Relaxed structures: P-6m2 InSe(0001) on R-3m Ge4As2Te7(0001)

1 cell of InSe(0001) on 1 of Ge4As2Te7(0001), with [11-20] along [1-210]; the film is strained by +2.9% and +2.9% in the plane and −1.9% along its normal. The learned potential PET-MAD placed the film on the substrate, for up to three pairs of terminations. DFT then relaxed up to 6 Å on each side of the interface, with the rest of the substrate held and the rest of the film rigid, and the same atoms of each slab alone.

The interface (2 As, 4 Ge, 8 In, 8 Se and 7 Te atoms), relaxed in r2SCAN+rVV10:
29
Lattice="4.1423 0 0 -2.0711 3.5873 0 0 0 67.2" pbc="T T F"
Te 0.001 0.001 6.739
As 0.001 2.392 8.275
Te 2.075 1.198 10.111
Ge 0 0 11.776
Te 0 2.392 13.571
Ge 2.071 1.196 15.284
Te 0 0 17.045
Ge 0 2.392 18.805
Te 2.071 1.196 20.518
Ge 0 0 22.314
Te 0.015 2.384 24.001
As 2.053 1.208 25.848
Te -2.061 3.583 27.364
Se 0.015 2.383 30.409
In 2.086 1.187 31.612
In 2.081 1.19 34.405
Se 0.01 2.385 35.599
Se 2.082 1.19 38.681
In -2.06 3.581 39.885
In -2.06 3.581 42.679
Se 2.082 1.19 43.885
Se 0.011 2.386 46.966
In 2.082 1.19 48.169
In 2.082 1.189 50.963
Se 0.01 2.385 52.168
Se 2.082 1.19 55.251
In -2.06 3.581 56.455
In 0.016 0.002 59.25
Se 2.087 1.198 60.457

The strained slab of P-6m2 InSe(0001) alone (8 In and 8 Se atoms), relaxed in r2SCAN+rVV10:
16
Lattice="4.1423 0 0 -2.0711 3.5873 0 0 0 43.2" pbc="T T F"
Se 0.016 2.39 6.567
In 2.087 1.195 7.773
In 2.082 1.187 10.574
Se 0.01 2.384 11.774
Se 2.082 1.188 14.857
In -2.06 3.58 16.061
In -2.06 3.58 18.855
Se 2.082 1.188 20.061
Se 0.011 2.384 23.142
In 2.082 1.188 24.345
In 2.082 1.188 27.139
Se 0.01 2.384 28.344
Se 2.082 1.188 31.427
In -2.06 3.58 32.631
In 0.017 0 35.425
Se 2.088 1.196 36.633
